Relaxed structures from a DFT study of OH adsorbed on Si(100)-(2×1), with one F on each dimer atom

They can include metastable forms and reference structures, such as a clean host or a free molecule. Learned potentials proposed many of the starting structures, and made any amorphous part.

A slab (F8H17OSi56, net moment 1 μB), relaxed in r2SCAN+rVV10 with the first 32 atoms held:
82
Lattice="10.8715 0 0 0 10.8715 0 0 0 27" pbc="T T F"
H 0.805 0.805 5.004
H 6.24 0.804 5
H 1.912 1.912 5.004
H 7.35 1.914 5
H 3.523 3.523 5.004
H 8.957 3.522 5
H 4.63 4.63 5.004
H 10.068 4.632 5
H 0.804 6.24 5
H 6.241 6.241 5.004
H 7.348 7.348 5.004
H 1.914 7.35 5
H 3.522 8.957 5
H 8.959 8.959 5.004
H 4.632 10.068 5
H 10.066 10.066 5.004
Si 0 0 5.927
Si 5.436 0 5.927
Si 2.718 2.718 5.927
Si 8.154 2.718 5.927
Si 0 5.436 5.927
Si 5.436 5.436 5.927
Si 2.718 8.154 5.927
Si 8.154 8.154 5.927
Si 4.077 1.359 7.286
Si 9.513 1.359 7.286
Si 1.359 4.077 7.286
Si 6.795 4.077 7.286
Si 4.077 6.795 7.286
Si 9.513 6.795 7.286
Si 1.359 9.513 7.286
Si 6.795 9.513 7.286
Si 8.14 0.008 8.64
Si 5.453 2.707 8.639
Si 10.852 2.739 8.646
Si 2.708 5.449 8.64
Si 8.175 5.415 8.646
Si 0.011 8.136 8.639
Si 5.415 8.175 8.644
Si 2.737 10.853 8.645
Si 1.36 1.361 9.937
Si 4.091 4.087 9.949
Si 6.795 6.798 9.932
Si 9.503 9.498 9.95
Si 6.801 1.361 10.038
Si 1.355 6.788 10.041
Si 9.513 4.076 10.076
Si 4.077 9.513 10.071
Si 10.865 0 11.262
Si 2.72 2.726 11.265
Si 5.453 5.457 11.284
Si 8.134 8.139 11.289
Si 5.444 0.025 11.436
Si 8.146 2.701 11.447
Si 2.693 8.147 11.435
Si 0.013 5.444 11.452
Si 9.572 1.309 12.738
Si 4.029 1.414 12.722
Si 1.408 4.019 12.74
Si 6.74 4.116 12.724
Si 4.091 6.739 12.717
Si 9.474 6.855 12.734
Si 6.854 9.502 12.722
Si 1.301 9.561 12.718
Si 2.23 0.486 13.911
Si 0.523 2.194 13.942
Si 4.934 3.217 13.931
Si 3.217 4.924 13.937
Si 5.749 7.843 13.91
Si 10.379 8.659 13.945
Si 8.668 10.376 13.945
Si 8.207 5.386 14.057
F 9.259 4.282 14.586
F 2.622 0.094 15.415
F 5.345 2.861 15.444
F 2.852 5.315 15.449
O 7.597 6.123 15.388
F 5.326 8.251 15.396
F 10.777 8.267 15.447
F 8.271 10.761 15.449
F 0.226 2.491 15.486
H 7.385 5.598 16.167

A slab (F8H17OSi56, net moment 1 μB), relaxed in r2SCAN+rVV10 with the first 32 atoms held:
82
Lattice="10.8715 0 0 0 10.8715 0 0 0 27" pbc="T T F"
H 0.805 0.805 5.004
H 6.24 0.804 5
H 1.912 1.912 5.004
H 7.35 1.914 5
H 3.523 3.523 5.004
H 8.957 3.522 5
H 4.63 4.63 5.004
H 10.068 4.632 5
H 0.804 6.24 5
H 6.241 6.241 5.004
H 7.348 7.348 5.004
H 1.914 7.35 5
H 3.522 8.957 5
H 8.959 8.959 5.004
H 4.632 10.068 5
H 10.066 10.066 5.004
Si 0 0 5.927
Si 5.436 0 5.927
Si 2.718 2.718 5.927
Si 8.154 2.718 5.927
Si 0 5.436 5.927
Si 5.436 5.436 5.927
Si 2.718 8.154 5.927
Si 8.154 8.154 5.927
Si 4.077 1.359 7.286
Si 9.513 1.359 7.286
Si 1.359 4.077 7.286
Si 6.795 4.077 7.286
Si 4.077 6.795 7.286
Si 9.513 6.795 7.286
Si 1.359 9.513 7.286
Si 6.795 9.513 7.286
Si 8.134 0.023 8.644
Si 5.455 2.707 8.641
Si 10.857 2.736 8.641
Si 8.158 5.423 8.638
Si 2.699 5.458 8.644
Si 0.026 8.136 8.64
Si 5.417 8.168 8.648
Si 2.743 10.837 8.647
Si 1.371 1.356 9.924
Si 4.09 4.095 9.933
Si 6.785 6.792 9.949
Si 9.525 9.519 9.923
Si 9.501 4.078 10.044
Si 6.793 1.37 10.064
Si 1.36 6.798 10.073
Si 4.071 9.486 10.088
Si 2.735 2.73 11.243
Si 8.168 8.159 11.243
Si 0.01 0.007 11.258
Si 5.425 5.442 11.302
Si 5.43 0.006 11.442
Si 10.84 5.451 11.432
Si 8.162 2.728 11.454
Si 2.712 8.123 11.511
Si 1.334 3.97 12.614
Si 9.577 1.315 12.722
Si 4.008 1.408 12.714
Si 6.758 4.136 12.739
Si 9.449 6.856 12.734
Si 6.874 9.486 12.681
Si 1.298 9.573 12.741
Si 4.139 6.723 12.817
Si 2.204 0.516 13.935
Si 0.503 2.236 13.932
Si 7.636 5.971 13.949
Si 5.969 7.729 13.928
Si 10.357 8.667 13.933
Si 8.654 10.386 13.917
Si 5.026 3.106 13.963
Si 3.819 5.086 14.523
F 2.383 4.948 15.218
F 2.605 0.145 15.441
F 0.106 2.642 15.428
F 5.569 2.557 15.38
F 5.635 8.303 15.385
F 10.739 8.284 15.442
F 8.248 10.773 15.418
F 8.03 5.578 15.453
O 4.842 5.662 15.677
H 5.128 5.098 16.404

A slab (F8H17OSi56, net moment 1 μB), relaxed in r2SCAN+rVV10 with the first 32 atoms held:
82
Lattice="10.8715 0 0 0 10.8715 0 0 0 27" pbc="T T F"
H 0.805 0.805 5.004
H 6.24 0.804 5
H 1.912 1.912 5.004
H 7.35 1.914 5
H 3.523 3.523 5.004
H 8.957 3.522 5
H 4.63 4.63 5.004
H 10.068 4.632 5
H 0.804 6.24 5
H 6.241 6.241 5.004
H 7.348 7.348 5.004
H 1.914 7.35 5
H 3.522 8.957 5
H 8.959 8.959 5.004
H 4.632 10.068 5
H 10.066 10.066 5.004
Si 0 0 5.927
Si 5.436 0 5.927
Si 2.718 2.718 5.927
Si 8.154 2.718 5.927
Si 0 5.436 5.927
Si 5.436 5.436 5.927
Si 2.718 8.154 5.927
Si 8.154 8.154 5.927
Si 4.077 1.359 7.286
Si 9.513 1.359 7.286
Si 1.359 4.077 7.286
Si 6.795 4.077 7.286
Si 4.077 6.795 7.286
Si 9.513 6.795 7.286
Si 1.359 9.513 7.286
Si 6.795 9.513 7.286
Si 8.136 0.017 8.646
Si 5.459 2.694 8.642
Si 10.863 2.733 8.642
Si 8.158 5.424 8.64
Si 2.696 5.459 8.643
Si 0.02 8.134 8.645
Si 5.423 8.161 8.644
Si 2.733 10.866 8.64
Si 4.079 4.078 9.921
Si 9.512 9.509 9.939
Si 1.374 1.373 9.957
Si 9.507 4.078 10.032
Si 6.78 6.78 9.966
Si 4.08 9.518 10.035
Si 6.795 1.356 10.071
Si 1.36 6.796 10.073
Si 2.748 2.747 11.285
Si 5.412 5.399 11.296
Si 8.149 8.151 11.275
Si 0.011 10.869 11.263
Si 8.172 2.726 11.434
Si 10.844 5.428 11.433
Si 2.731 8.179 11.435
Si 5.429 10.851 11.443
Si 9.566 1.302 12.715
Si 4.018 1.387 12.715
Si 1.379 4.022 12.707
Si 6.771 4.122 12.73
Si 4.135 6.772 12.711
Si 9.465 6.846 12.735
Si 6.85 9.466 12.744
Si 1.311 9.561 12.733
Si 2.209 0.498 13.938
Si 0.49 2.211 13.925
Si 7.66 5.939 13.938
Si 5.944 7.656 13.939
Si 10.372 8.657 13.93
Si 8.676 10.364 13.918
Si 5.502 2.631 14.039
Si 2.687 5.465 14.01
O 6.457 1.472 14.684
F 1.656 6.494 14.713
F 4.777 3.421 15.227
F 2.608 0.129 15.447
F 0.093 2.608 15.43
F 8.033 5.528 15.445
F 5.545 8.024 15.448
H 6.975 1.602 15.485
F 10.674 8.357 15.472
F 8.422 10.7 15.474
